Relaxed structures from a DFT study of these cases:
- bis(ethylcyclopentadienyl)ruthenium adsorbed on a full inhibitor layer of butylphosphonic acid (bound by BuPO3H2 + OH* → PC4H10O3* + H2O; 1.4 per nm²) on amorphous WO3 with 4.1 OH per nm² (a model of tungsten's native oxide)
- the reaction O-H* + Ru(EtCp)2 → O-Ru(EtCp)* + EtCpH (Ru(EtCp)2 = bis(ethylcyclopentadienyl)ruthenium) at a full inhibitor layer of butylphosphonic acid (bound by BuPO3H2 + OH* → PC4H10O3* + H2O; 1.4 per nm²) on amorphous WO3 with 4.1 OH per nm² (a model of tungsten's native oxide)
- the reaction [C4H9O3P]H* + Ru(EtCp)2 → [C4H9O3P]Ru(EtCp)* + EtCpH (Ru(EtCp)2 = bis(ethylcyclopentadienyl)ruthenium) at a full inhibitor layer of butylphosphonic acid (bound by BuPO3H2 + OH* → PC4H10O3* + H2O; 1.4 per nm²) on amorphous WO3 with 4.1 OH per nm² (a model of tungsten's native oxide)
- bis(ethylcyclopentadienyl)ruthenium adsorbed on a full inhibitor layer of butylphosphonic acid (bound by BuPO3H2 + OH* → PC4H10O3* + H2O; 1.4 per nm²), less one molecule per cell, on amorphous WO3 with 4.1 OH per nm² (a model of tungsten's native oxide)
- the reaction O-H* + Ru(EtCp)2 → O-Ru(EtCp)* + EtCpH (Ru(EtCp)2 = bis(ethylcyclopentadienyl)ruthenium) at a full inhibitor layer of butylphosphonic acid (bound by BuPO3H2 + OH* → PC4H10O3* + H2O; 1.4 per nm²), less one molecule per cell, on amorphous WO3 with 4.1 OH per nm² (a model of tungsten's native oxide)
- the reaction [C4H9O3P]H* + Ru(EtCp)2 → [C4H9O3P]Ru(EtCp)* + EtCpH (Ru(EtCp)2 = bis(ethylcyclopentadienyl)ruthenium) at a full inhibitor layer of butylphosphonic acid (bound by BuPO3H2 + OH* → PC4H10O3* + H2O; 1.4 per nm²), less one molecule per cell, on amorphous WO3 with 4.1 OH per nm² (a model of tungsten's native oxide)

They can include metastable forms and reference structures, such as a clean host or a free molecule. Learned potentials proposed many of the starting structures, and made any amorphous part.

A slab (C22H42O79P2RuW24), relaxed in r2SCAN+rVV10 with the first 41 atoms held:
170
Lattice="13 0 0 -6.5 11.2583 0 0 0 30" pbc="T T F"
O 9.265 6.312 6
O 4.03 7.802 6.834
O 5.083 1.396 6.901
O 6.802 7.093 6.995
W 8.525 6.497 7.505
O 9.619 2.319 7.848
W 5.19 7.299 7.954
O -4.59 11.031 8.09
O 8.461 4.839 8.161
O -3.351 7.589 8.39
W 5.209 1.922 8.495
O -0.436 8.037 8.541
O 4.078 3.421 8.591
O 6.772 2.964 8.651
O 0 2.267 8.779
O 4.562 5.848 8.786
O 1.914 5.646 9.039
W 8.707 3.062 9.056
O 5.324 8.605 9.173
O 6.236 0.538 9.312
O -2.498 9.727 9.434
O 3.776 1.086 9.534
O 7.17 6.813 9.628
W -1.751 8.041 9.59
W 3.143 4.679 9.686
W -3.952 10.958 9.659
O -5.116 9.355 10.006
O -2.032 6.262 10.066
O 8.383 1.628 10.191
O 9.856 3.882 10.182
O 2.038 3.284 10.321
W 0.402 2.379 10.408
O 1.269 0.734 10.642
W 6.707 8.163 10.662
O -0.513 4.042 10.75
W 7.045 0.512 11.014
O 11.819 1.503 11.228
O 2.555 7.682 11.188
O 1.342 10.29 11.179
O 3.686 5.254 11.291
O -0.996 8.367 11.286
O 5.661 9.832 11.285
W -1.928 4.963 11.412
O 5.27 7.305 11.639
O 5.369 0.188 11.734
O -3.499 10.349 11.769
O 9.251 5.725 11.977
O 7.751 7.869 12.197
W 5.107 11.229 12.198
O -1.001 6.082 12.444
W 3.577 7.059 12.383
O 7.278 1.64 12.532
O 3.196 1.627 12.611
O 0.641 2.7 12.7
O 10.538 3.683 12.717
O 3.459 10.984 12.724
W 3.876 0.106 12.937
W -0.69 8.17 13.211
W 8.781 6.783 13.346
O 1.041 8.781 13.326
O -2.691 7.683 13.351
O 2.295 6.096 13.499
O 3.608 8.48 13.569
O 6.128 11.18 13.634
O -1.363 9.704 13.655
O 7.246 5.879 14.022
O 4.602 5.866 14.068
O 5.286 0.966 14.177
O 6.125 3.507 14.307
O 2.631 3.573 14.325
W 6.787 1.888 14.358
W 0.788 3.153 14.383
W 2.368 9.795 14.419
O 7.957 0.051 14.472
O 9.693 5.391 14.524
O 8.664 2.803 14.558
W 10.225 3.647 14.568
O -0.79 4.048 14.588
O -3.655 10.853 14.551
O 11.023 1.777 14.669
O -0.516 7.304 14.827
O 8.307 8.11 14.88
W 2.992 5.298 15.075
O 0.592 1.668 15.327
W 6.045 5.496 15.388
H -0.907 6.648 15.444
O 3.994 10.501 15.368
W 11.858 0.445 15.596
W -4.58 9.722 15.635
O 1.256 4.607 15.85
O 1.831 9.045 15.865
O 6.76 10.371 16.026
O 4.375 4.69 16.117
O 2.695 6.725 16.17
O 6.063 6.969 16.235
H 2.139 7.551 16.177
O 6.786 1.726 16.277
H 3.81 1.795 16.31
H 0.505 5.089 16.312
O 10.382 3.728 16.502
H 7.023 3.515 16.62
O 7.041 4.497 16.621
O -0.886 10.748 16.686
O -0.902 5.586 16.943
O -3.773 9.514 17.114
H 9.055 0.128 17.25
O 11.699 1.052 17.196
P 5.777 0.83 17.279
C 4.283 1.851 17.297
H 4.604 2.883 17.443
H 1.579 2.373 17.499
P -1.827 4.582 17.555
H -3.377 6.255 18.03
H -0.274 9.111 17.997
H 3.795 9.203 18.02
H -1.145 2.591 18.087
H 0.694 6.814 18.089
H 3.003 0.404 18.261
C 9.27 0.429 18.263
H 3.058 4.276 18.293
C 3.305 1.446 18.404
H 8.446 2.507 18.354
O -1.068 3.513 18.425
C 2.067 2.34 18.478
H 9.069 4.696 18.623
C -3.064 5.361 18.58
H 6.016 10.378 18.554
O 6.331 1.001 18.683
H 1.877 7.974 18.686
C 8.985 1.714 18.847
C 0.904 7.523 18.886
H 6.014 8.652 18.924
C 2.362 3.757 18.955
H 1.448 4.351 19.003
C -0.182 8.584 18.953
C 4.051 9.554 19.023
H -1.165 8.116 19.097
H 1.343 1.877 19.159
C 5.573 9.613 19.19
C 3.413 10.889 19.244
H 8.245 7.487 19.279
H 3.829 1.495 19.363
H 3.653 8.815 19.723
H 0.981 6.957 19.819
H -1.682 10.932 19.804
Ru 7.858 0.15 19.898
H -1.704 6.364 19.924
H 2.809 3.742 19.954
C -2.579 5.712 19.988
H -3.4 8.374 19.961
C 0.01 9.581 20.046
C 9.41 1.715 20.19
C -4.206 7.677 20.203
H 5.844 9.839 20.224
C 9.948 0.41 20.453
H -2.246 4.797 20.488
C -1.111 10.445 20.589
C -3.667 6.391 20.819
H 9.326 2.531 20.891
H 8.11 8.181 20.887
H 8.508 5.686 20.973
C 1.055 9.579 21
H 1.874 8.876 21.05
H -1.814 9.853 21.201
C 6.221 0.134 21.423
H 10.368 0.08 21.392
H -3.255 6.603 21.811
H 5.847 1.041 21.879
C 0.872 10.708 21.868
H 1.519 10.987 22.687

A slab (C15H32O79P2RuW24), relaxed in r2SCAN+rVV10 with the first 41 atoms held:
153
Lattice="13 0 0 -6.5 11.2583 0 0 0 30" pbc="T T F"
O 9.265 6.312 6
O 4.03 7.802 6.834
O 5.083 1.396 6.901
O 6.802 7.093 6.995
W 8.525 6.497 7.505
O 9.619 2.319 7.848
W 5.19 7.299 7.954
O -4.59 11.031 8.09
O 8.461 4.839 8.161
O -3.351 7.589 8.39
W 5.209 1.922 8.495
O -0.436 8.037 8.541
O 4.078 3.421 8.591
O 6.772 2.964 8.651
O 0 2.267 8.779
O 4.562 5.848 8.786
O 1.914 5.646 9.039
W 8.707 3.062 9.056
O 5.324 8.605 9.173
O 6.236 0.538 9.312
O -2.498 9.727 9.434
O 3.776 1.086 9.534
O 7.17 6.813 9.628
W -1.751 8.041 9.59
W 3.143 4.679 9.686
W -3.952 10.958 9.659
O -5.116 9.355 10.006
O -2.032 6.262 10.066
O 8.383 1.628 10.191
O 9.856 3.882 10.182
O 2.038 3.284 10.321
W 0.402 2.379 10.408
O 1.269 0.734 10.642
W 6.707 8.163 10.662
O -0.513 4.042 10.75
W 7.045 0.512 11.014
O 11.819 1.503 11.228
O 2.555 7.682 11.188
O 1.342 10.29 11.179
O 3.686 5.254 11.291
O -0.996 8.367 11.286
O 5.682 9.833 11.317
W -1.923 4.966 11.411
O 5.263 7.306 11.644
O 5.39 0.177 11.763
O -3.496 10.374 11.78
O 9.244 5.726 11.979
O 7.748 7.868 12.19
W 5.118 11.237 12.22
O -1.008 6.092 12.449
W 3.573 7.045 12.378
O 7.253 1.69 12.516
O 3.264 1.664 12.596
O 10.556 3.694 12.723
O 3.46 10.994 12.715
O 0.637 2.661 12.769
W 3.883 0.122 12.944
W -0.705 8.174 13.214
W 8.773 6.782 13.344
O 1.019 8.782 13.293
O -2.71 7.694 13.36
O 2.299 6.062 13.512
O 3.589 8.466 13.568
O -1.386 9.709 13.679
O 6.094 11.2 13.686
O 7.226 5.903 14.023
O 4.597 5.842 14.069
O 5.302 0.954 14.252
W 6.804 1.902 14.321
O 6.121 3.508 14.316
W 0.762 3.132 14.449
O 2.615 3.525 14.395
W 2.36 9.789 14.409
O 7.928 0.041 14.45
O 8.665 2.828 14.492
O 9.68 5.411 14.528
O -3.721 10.916 14.523
W 10.224 3.664 14.57
O -0.799 4.061 14.608
O 10.99 1.791 14.739
O -0.524 7.313 14.826
O 8.254 8.171 14.848
W 2.999 5.268 15.083
O 0.516 1.684 15.446
W 6.035 5.522 15.4
O 3.954 10.486 15.373
H -0.903 6.677 15.478
W -4.633 9.775 15.609
W 11.786 0.45 15.686
O 1.796 8.981 15.808
O 1.243 4.62 15.875
O 4.391 4.659 16.129
H 2.156 7.523 16.12
O 6.719 10.403 16.104
O 2.716 6.699 16.184
O 6.005 7.004 16.226
O 6.994 1.841 16.262
H 0.508 5.132 16.318
O 10.357 3.771 16.501
H 7.23 3.617 16.613
O 7.115 4.588 16.602
H 4.305 1.196 16.702
O -0.953 5.675 16.937
O -3.715 9.576 17.025
O 11.516 1.006 17.286
O 0.208 10.777 17.314
P 6.494 1.011 17.526
P -1.912 4.697 17.538
C 4.772 1.473 17.656
H 4.744 2.566 17.714
H 9.147 5.969 17.7
H 2.089 0.808 17.913
H 3.454 8.762 17.86
H 0.825 7.586 17.978
H 2.632 3.233 18.129
H -1.325 2.733 18.217
O -1.171 3.664 18.478
C 9.777 5.482 18.45
O 7.343 1.417 18.726
C 4.038 0.82 18.826
C 2.551 1.173 18.838
C 3.057 9.141 18.791
H -2.345 10.994 18.761
H 9.173 4.679 18.887
H 2.586 6.021 18.869
H 7.486 6.994 18.932
Ru 1.6 10.677 18.917
C 2.272 2.662 18.989
H -2.301 7.34 19.009
C 1.025 7.518 19.05
H 1.203 2.858 19.076
H 0.964 5.351 19.072
H -4.637 8.515 19.105
H 4.421 10.87 19.231
C 1.632 6.155 19.384
C -2.754 6.48 19.511
H 0.055 7.627 19.543
C 1.902 8.65 19.468
C 3.577 10.264 19.528
H 2.07 0.622 19.652
C 7.977 7.653 19.653
H 4.5 1.142 19.766
H 2.76 3.067 19.88
H -1.975 6.022 20.13
H 7.207 8.005 20.341
C -3.904 6.943 20.406
H 1.811 6.055 20.457
C 1.714 9.487 20.628
C 2.762 10.464 20.681
H 8.692 6.077 20.941
H -3.496 7.613 21.168
H 0.898 9.394 21.331
H 2.882 11.236 21.424

A slab (C15H32O79P2RuW24, net moment 0.5 μB), relaxed in r2SCAN+rVV10 with the first 41 atoms held:
153
Lattice="13 0 0 -6.5 11.2583 0 0 0 30" pbc="T T F"
O 9.265 6.312 6
O 4.03 7.802 6.834
O 5.083 1.396 6.901
O 6.802 7.093 6.995
W 8.525 6.497 7.505
O 9.619 2.319 7.848
W 5.19 7.299 7.954
O -4.59 11.031 8.09
O 8.461 4.839 8.161
O -3.351 7.589 8.39
W 5.209 1.922 8.495
O -0.436 8.037 8.541
O 4.078 3.421 8.591
O 6.772 2.964 8.651
O 0 2.267 8.779
O 4.562 5.848 8.786
O 1.914 5.646 9.039
W 8.707 3.062 9.056
O 5.324 8.605 9.173
O 6.236 0.538 9.312
O -2.498 9.727 9.434
O 3.776 1.086 9.534
O 7.17 6.813 9.628
W -1.751 8.041 9.59
W 3.143 4.679 9.686
W -3.952 10.958 9.659
O -5.116 9.355 10.006
O -2.032 6.262 10.066
O 8.383 1.628 10.191
O 9.856 3.882 10.182
O 2.038 3.284 10.321
W 0.402 2.379 10.408
O 1.269 0.734 10.642
W 6.707 8.163 10.662
O -0.513 4.042 10.75
W 7.045 0.512 11.014
O 11.819 1.503 11.228
O 2.555 7.682 11.188
O 1.342 10.29 11.179
O 3.686 5.254 11.291
O -0.996 8.367 11.286
O 5.683 9.834 11.318
W -1.921 4.966 11.409
O 5.263 7.305 11.645
O 5.392 0.18 11.767
O -3.495 10.374 11.783
O 9.242 5.725 11.98
O 7.747 7.869 12.193
W 5.12 11.238 12.221
O -1.007 6.09 12.45
W 3.574 7.041 12.375
O 7.253 1.695 12.516
O 3.265 1.664 12.601
O 10.554 3.694 12.726
O 3.461 10.994 12.717
O 0.636 2.662 12.774
W 3.884 0.122 12.946
W -0.704 8.174 13.212
W 8.773 6.783 13.343
O 1.019 8.784 13.293
O -2.71 7.694 13.361
O 2.3 6.063 13.517
O 3.588 8.464 13.567
O -1.386 9.709 13.68
O 6.096 11.203 13.687
O 7.226 5.904 14.027
O 4.597 5.842 14.072
O 5.307 0.954 14.257
W 6.808 1.902 14.319
O 6.124 3.507 14.323
O 2.615 3.525 14.4
W 2.365 9.789 14.406
O 7.932 0.042 14.452
O 8.667 2.826 14.499
W 0.763 3.133 14.453
O 9.68 5.412 14.532
O -3.717 10.917 14.528
W 10.225 3.667 14.569
O -0.799 4.062 14.613
O 10.992 1.791 14.744
O -0.522 7.313 14.826
O 8.257 8.172 14.851
W 3 5.268 15.085
W 6.036 5.524 15.403
O 3.957 10.485 15.374
O 0.517 1.684 15.451
H -0.905 6.674 15.471
W -4.63 9.775 15.612
W 11.789 0.45 15.687
O 1.802 8.981 15.807
O 1.243 4.62 15.879
O 4.392 4.66 16.133
H 2.159 7.521 16.115
O 6.722 10.402 16.105
O 2.717 6.696 16.193
O 6.004 7.006 16.23
O 6.996 1.84 16.269
H 0.508 5.132 16.321
O 10.358 3.771 16.504
H 7.234 3.621 16.612
O 7.116 4.592 16.607
H 4.297 1.191 16.7
O -0.951 5.673 16.946
O -3.713 9.576 17.03
O 11.518 1.002 17.289
O 0.203 10.776 17.32
P 6.485 1.014 17.522
P -1.912 4.693 17.542
C 4.764 1.471 17.653
H 4.734 2.564 17.708
H 9.146 5.963 17.706
H 2.081 0.81 17.918
H 3.436 8.768 17.866
H 0.821 7.583 17.985
H 2.627 3.234 18.133
H -1.319 2.728 18.212
O -1.172 3.657 18.482
C 9.779 5.478 18.456
O 7.328 1.41 18.735
C 4.033 0.82 18.826
C 2.546 1.174 18.842
C 3.041 9.143 18.799
H -2.351 10.993 18.761
H 9.177 4.675 18.896
H 2.582 6.021 18.877
H 7.486 6.986 18.94
Ru 1.574 10.683 18.925
C 2.269 2.663 18.993
H -2.3 7.337 19.009
H 1.201 2.86 19.084
H 0.96 5.349 19.076
C 1.018 7.515 19.057
H -4.637 8.508 19.102
H 4.393 10.882 19.229
C 1.627 6.152 19.391
C -2.751 6.478 19.514
H 0.047 7.622 19.549
C 1.894 8.646 19.478
C 3.555 10.272 19.532
H 2.067 0.623 19.657
C 7.979 7.649 19.656
H 4.497 1.142 19.764
H 2.76 3.067 19.883
H -1.971 6.022 20.133
H 7.211 8.006 20.345
C -3.9 6.944 20.409
H 1.803 6.05 20.464
C 1.699 9.486 20.636
C 2.741 10.469 20.686
H 8.698 6.079 20.949
H -3.491 7.617 21.168
H 0.885 9.388 21.34
H 2.859 11.241 21.43

A slab (C18H33O77PRuW24), relaxed in r2SCAN+rVV10 with the first 41 atoms held:
154
Lattice="13 0 0 -6.5 11.2583 0 0 0 30" pbc="T T F"
O 9.265 6.312 6
O 4.03 7.802 6.834
O 5.083 1.396 6.901
O 6.802 7.093 6.995
W 8.525 6.497 7.505
O 9.619 2.319 7.848
W 5.19 7.299 7.954
O -4.59 11.031 8.09
O 8.461 4.839 8.161
O -3.351 7.589 8.39
W 5.209 1.922 8.495
O -0.436 8.037 8.541
O 4.078 3.421 8.591
O 6.772 2.964 8.651
O 0 2.267 8.779
O 4.562 5.848 8.786
O 1.914 5.646 9.039
W 8.707 3.062 9.056
O 5.324 8.605 9.173
O 6.236 0.538 9.312
O -2.498 9.727 9.434
O 3.776 1.086 9.534
O 7.17 6.813 9.628
W -1.751 8.041 9.59
W 3.143 4.679 9.686
W -3.952 10.958 9.659
O -5.116 9.355 10.006
O -2.032 6.262 10.066
O 8.383 1.628 10.191
O 9.856 3.882 10.182
O 2.038 3.284 10.321
W 0.402 2.379 10.408
O 1.269 0.734 10.642
W 6.707 8.163 10.662
O -0.513 4.042 10.75
W 7.045 0.512 11.014
O 11.819 1.503 11.228
O 2.555 7.682 11.188
O 1.342 10.29 11.179
O 3.686 5.254 11.291
O -0.996 8.367 11.286
O 5.669 9.829 11.303
W -1.927 4.963 11.416
O 5.263 7.303 11.639
O 5.379 0.177 11.747
O -3.495 10.363 11.771
O 9.246 5.721 11.979
O 7.739 7.864 12.195
W 5.096 11.232 12.2
O -1.006 6.093 12.446
W 3.572 7.049 12.382
O 7.275 1.651 12.527
O 3.235 1.645 12.605
O 0.642 2.68 12.734
O 10.575 3.701 12.732
O 3.442 10.997 12.708
W 3.884 0.113 12.94
W -0.705 8.167 13.208
W 8.775 6.782 13.346
O -2.713 7.709 13.332
O 1.027 8.767 13.293
O 2.313 6.073 13.51
O 3.599 8.479 13.566
O -1.365 9.709 13.681
O 6.08 11.209 13.659
O 7.254 5.873 14.04
O 4.615 5.858 14.09
O 5.291 0.947 14.235
W 6.792 1.901 14.343
O 6.109 3.506 14.303
W 0.784 3.136 14.418
O 2.633 3.541 14.352
W 2.353 9.781 14.405
O 7.919 0.028 14.457
O 8.672 2.877 14.476
O 9.718 5.438 14.526
O -3.694 10.861 14.524
W 10.233 3.687 14.588
O -0.779 4.055 14.605
O 10.978 1.805 14.753
O -0.54 7.314 14.827
O 8.27 8.13 14.86
W 3.016 5.267 15.089
O 0.53 1.669 15.383
W 6.055 5.483 15.412
O 3.943 10.5 15.363
H -0.874 6.637 15.464
W 11.804 0.445 15.645
W -4.639 9.744 15.607
O 1.776 8.999 15.819
O 1.269 4.603 15.86
O 6.7 10.365 16.04
O 4.391 4.641 16.133
O 7.021 1.843 16.224
O 2.719 6.696 16.19
H 2.154 7.513 16.163
H -0.941 10.904 16.248
H 0.532 5.116 16.312
O 6.064 6.95 16.269
H 3.012 1.294 16.442
O 10.38 3.824 16.527
H 7.128 3.504 16.616
O 7.081 4.491 16.609
H 7.067 1.079 16.859
O -0.853 5.666 16.916
O -3.799 9.546 17.067
O 11.606 0.992 17.26
C -1.046 10.653 17.294
H 9.183 0.704 17.355
H 8.822 6.214 17.36
H -0.253 8.561 17.355
C 2.921 1.617 17.481
H 2.501 2.625 17.479
P -1.714 4.612 17.545
H 3.375 9.354 17.548
H 4.973 2.228 17.579
H -2.885 7.275 17.911
C -0.712 9.391 17.87
H 2.214 0.956 17.99
H -1.067 2.58 18.007
C 4.291 1.601 18.158
O -0.827 3.507 18.231
C -3.595 6.511 18.237
C 4.854 0.22 18.306
C 8.849 0.516 18.363
C 3.338 9.365 18.637
C -2.815 5.3 18.762
H 5.319 8.497 18.8
H 7.875 2.459 18.947
H 6.755 5.856 18.861
H 8.04 8.023 18.87
H 2.819 8.45 18.939
H 5.299 10.263 18.915
Ru 0.397 10.968 18.911
H 9.523 4.491 19.085
C 2.56 10.56 19.089
C 8.168 1.452 19.209
H 4.22 2.052 19.152
C -1.106 9.421 19.239
C 4.766 9.353 19.194
C 8.469 7.108 19.287
C -1.683 10.699 19.504
H -2.197 5.577 19.623
C 7.346 6.175 19.721
H -0.979 8.621 19.953
H 7.726 5.277 20.217
H -3.94 7.419 20.157
H 4.762 9.288 20.285
H 6.677 6.673 20.425
C 1.988 10.751 20.387
C 7.944 0.812 20.465
H -2.076 11.037 20.452
H 1.972 10.013 21.175
H 7.447 1.246 21.319

A slab (C18H33O77PRuW24), relaxed in r2SCAN+rVV10 with the first 41 atoms held:
154
Lattice="13 0 0 -6.5 11.2583 0 0 0 30" pbc="T T F"
O 9.265 6.312 6
O 4.03 7.802 6.834
O 5.083 1.396 6.901
O 6.802 7.093 6.995
W 8.525 6.497 7.505
O 9.619 2.319 7.848
W 5.19 7.299 7.954
O -4.59 11.031 8.09
O 8.461 4.839 8.161
O -3.351 7.589 8.39
W 5.209 1.922 8.495
O -0.436 8.037 8.541
O 4.078 3.421 8.591
O 6.772 2.964 8.651
O 0 2.267 8.779
O 4.562 5.848 8.786
O 1.914 5.646 9.039
W 8.707 3.062 9.056
O 5.324 8.605 9.173
O 6.236 0.538 9.312
O -2.498 9.727 9.434
O 3.776 1.086 9.534
O 7.17 6.813 9.628
W -1.751 8.041 9.59
W 3.143 4.679 9.686
W -3.952 10.958 9.659
O -5.116 9.355 10.006
O -2.032 6.262 10.066
O 8.383 1.628 10.191
O 9.856 3.882 10.182
O 2.038 3.284 10.321
W 0.402 2.379 10.408
O 1.269 0.734 10.642
W 6.707 8.163 10.662
O -0.513 4.042 10.75
W 7.045 0.512 11.014
O 11.819 1.503 11.228
O 2.555 7.682 11.188
O 1.342 10.29 11.179
O 3.686 5.254 11.291
O -0.996 8.367 11.286
O 5.68 9.834 11.315
W -1.926 4.963 11.415
O 5.262 7.31 11.644
O 5.384 0.175 11.757
O -3.499 10.373 11.781
O 9.249 5.719 11.969
O 7.754 7.862 12.172
W 5.104 11.234 12.212
O -1.007 6.095 12.446
W 3.57 7.047 12.384
O 7.274 1.656 12.52
O 3.261 1.655 12.614
O 10.578 3.705 12.737
O 3.451 10.989 12.714
O 0.633 2.666 12.758
W 3.888 0.114 12.949
W -0.71 8.161 13.212
W 8.771 6.778 13.334
O -2.716 7.704 13.345
O 1.022 8.756 13.301
O 2.296 6.064 13.505
O 3.589 8.469 13.576
O -1.37 9.705 13.681
O 6.078 11.212 13.681
O 7.233 5.875 13.988
O 4.596 5.852 14.059
O 5.311 0.942 14.263
W 6.798 1.909 14.339
O 6.094 3.505 14.258
O 7.921 0.018 14.441
W 0.774 3.129 14.441
O 2.623 3.531 14.366
W 2.345 9.77 14.418
O 8.671 2.874 14.465
O 9.699 5.438 14.527
O -3.701 10.887 14.532
W 10.229 3.691 14.591
O -0.787 4.058 14.62
O 10.973 1.807 14.765
O -0.545 7.31 14.832
O 8.203 8.161 14.786
W 3.004 5.266 15.079
O 0.52 1.673 15.424
W 6.047 5.492 15.373
O 3.938 10.489 15.372
H -0.88 6.64 15.472
W -4.671 9.749 15.574
W 11.776 0.444 15.669
O 1.759 9.007 15.841
O 1.266 4.6 15.875
O 4.397 4.648 16.112
O 6.688 10.384 16.07
O 7.101 1.904 16.222
O 2.716 6.698 16.175
O 6.059 6.962 16.224
H 2.144 7.51 16.173
H 0.528 5.109 16.331
H 4.287 1.609 16.497
H 7.186 3.521 16.495
O 10.356 3.826 16.532
O 7.123 4.516 16.53
H -0.602 10.679 16.709
O -0.86 5.641 16.944
H 6.643 1.474 16.994
O -3.819 9.463 17.009
C 4.32 0.91 17.32
O 11.554 0.983 17.286
H 8.819 6.297 17.398
C -1.317 11.029 17.441
P -1.743 4.6 17.564
H -2.815 7.277 17.912
H 8.995 1.576 17.996
H -1.121 2.556 18.011
H 1.443 1.519 18.15
H 2.579 2.849 18.105
H 1.593 10.505 18.117
O -0.889 3.479 18.268
C -3.561 6.56 18.262
H 3.352 10.505 18.313
C 3.456 0.955 18.456
C 2.335 1.927 18.643
H 7.226 3.499 18.551
C -1.641 10.372 18.663
C -2.843 5.306 18.773
C 2.412 10.821 18.765
H 6.769 6.089 18.912
H 8.204 8.167 18.923
C 8.884 1.074 18.962
H -1.181 9.47 19.036
Ru 5.543 1.118 19.143
H 9.457 4.521 19.076
C 6.955 2.799 19.325
C 8.567 7.219 19.328
C -2.702 11.096 19.284
H 9.751 1.377 19.562
C 7.646 1.58 19.633
H -2.226 5.544 19.647
H 2.306 10.293 19.715
C 7.385 6.367 19.771
C 2.004 2.241 20.095
H 1.198 2.973 20.152
H -3.809 7.474 20.193
H -3.17 10.839 20.223
C 5.889 2.975 20.253
H 5.202 3.807 20.276
H 7.703 5.448 20.267
H 6.751 6.913 20.473
H 1.681 1.347 20.633
H 2.878 2.645 20.61
C 6.989 1.008 20.767
C 5.91 1.864 21.148
H 7.259 0.085 21.257
H 5.227 1.694 21.966

A slab (C18H33O77PRuW24), relaxed in r2SCAN+rVV10 with the first 41 atoms held:
154
Lattice="13 0 0 -6.5 11.2583 0 0 0 30" pbc="T T F"
O 9.265 6.312 6
O 4.03 7.802 6.834
O 5.083 1.396 6.901
O 6.802 7.093 6.995
W 8.525 6.497 7.505
O 9.619 2.319 7.848
W 5.19 7.299 7.954
O -4.59 11.031 8.09
O 8.461 4.839 8.161
O -3.351 7.589 8.39
W 5.209 1.922 8.495
O -0.436 8.037 8.541
O 4.078 3.421 8.591
O 6.772 2.964 8.651
O 0 2.267 8.779
O 4.562 5.848 8.786
O 1.914 5.646 9.039
W 8.707 3.062 9.056
O 5.324 8.605 9.173
O 6.236 0.538 9.312
O -2.498 9.727 9.434
O 3.776 1.086 9.534
O 7.17 6.813 9.628
W -1.751 8.041 9.59
W 3.143 4.679 9.686
W -3.952 10.958 9.659
O -5.116 9.355 10.006
O -2.032 6.262 10.066
O 8.383 1.628 10.191
O 9.856 3.882 10.182
O 2.038 3.284 10.321
W 0.402 2.379 10.408
O 1.269 0.734 10.642
W 6.707 8.163 10.662
O -0.513 4.042 10.75
W 7.045 0.512 11.014
O 11.819 1.503 11.228
O 2.555 7.682 11.188
O 1.342 10.29 11.179
O 3.686 5.254 11.291
O -0.996 8.367 11.286
O 5.669 9.83 11.307
W -1.927 4.963 11.418
O 5.263 7.304 11.638
O 5.378 0.178 11.744
O -3.496 10.364 11.768
O 9.249 5.721 11.977
O 7.742 7.864 12.192
W 5.094 11.232 12.202
O -1.006 6.095 12.446
W 3.572 7.049 12.382
O 7.277 1.644 12.529
O 3.234 1.647 12.601
O 0.635 2.683 12.743
O 10.578 3.701 12.737
O 3.44 10.995 12.714
W 3.884 0.116 12.935
W -0.708 8.165 13.209
W 8.776 6.782 13.344
O -2.711 7.709 13.331
O 1.027 8.768 13.3
O 2.306 6.069 13.503
O 3.598 8.475 13.567
O -1.365 9.709 13.677
O 6.077 11.215 13.661
O 7.25 5.87 14.023
O 4.608 5.845 14.068
O 5.288 0.948 14.234
W 6.789 1.902 14.345
O 6.109 3.508 14.296
W 0.777 3.137 14.427
O 2.627 3.534 14.363
W 2.351 9.78 14.406
O 7.919 0.029 14.47
O 8.67 2.874 14.479
O 9.711 5.438 14.526
O -3.697 10.861 14.515
W 10.229 3.688 14.594
O -0.787 4.057 14.617
O 10.974 1.806 14.78
O -0.545 7.316 14.829
O 8.268 8.125 14.855
W 3.014 5.266 15.08
O 0.523 1.67 15.392
W 6.049 5.488 15.395
O 3.952 10.492 15.357
H -0.886 6.653 15.478
W -4.627 9.738 15.604
W 11.805 0.437 15.655
O 1.791 8.998 15.828
O 1.262 4.619 15.855
O 6.716 10.366 16.046
O 4.393 4.642 16.121
O 7.002 1.86 16.225
O 2.731 6.698 16.178
O 6.036 6.971 16.223
H 2.172 7.521 16.163
H 0.532 5.14 16.301
H -0.956 10.939 16.274
H 2.972 1.29 16.454
O 10.368 3.836 16.534
H 7.128 3.532 16.616
O 7.079 4.519 16.609
H 7.059 1.104 16.87
O -0.882 5.697 16.926
O -3.759 9.537 17.047
O 11.604 0.957 17.279
C -1.047 10.697 17.324
H 9.155 0.907 17.398
H -0.221 8.621 17.394
C 2.878 1.619 17.491
H 2.445 2.622 17.482
P -1.69 4.594 17.542
H 4.923 2.254 17.581
H 8.834 6.155 17.552
H 3.405 9.601 17.592
C -0.683 9.449 17.91
H 2.179 0.954 18.005
H -1.011 2.557 17.95
O -0.732 3.485 18.121
C 4.249 1.626 18.167
C 4.833 0.258 18.329
H -3.001 7.24 18.302
C 8.806 0.709 18.399
H 6.957 7.78 18.384
C -3.628 6.363 18.483
C 3.398 9.617 18.684
H 3.578 7.467 18.823
H 7.74 2.61 18.95
C -2.746 5.167 18.855
H 1.912 8.061 18.9
Ru 0.384 11.075 18.942
H 4.437 9.798 18.989
C 2.569 10.773 19.141
C 8.074 1.62 19.226
H 4.174 2.088 19.156
H 9.648 4.307 19.161
C 2.94 8.263 19.21
H -4.869 8.78 19.243
C 7.51 7.886 19.32
C -1.077 9.481 19.278
C -1.688 10.745 19.532
C 8.363 6.654 19.591
H -2.092 5.411 19.699
H 7.718 5.777 19.716
H -0.937 8.687 19.996
H 6.783 8.042 20.12
H 2.976 8.223 20.301
C 1.979 10.953 20.432
C 7.872 0.987 20.488
H 8.901 6.778 20.539
H -2.096 11.077 20.476
H 1.994 10.233 21.236
H 7.36 1.411 21.337
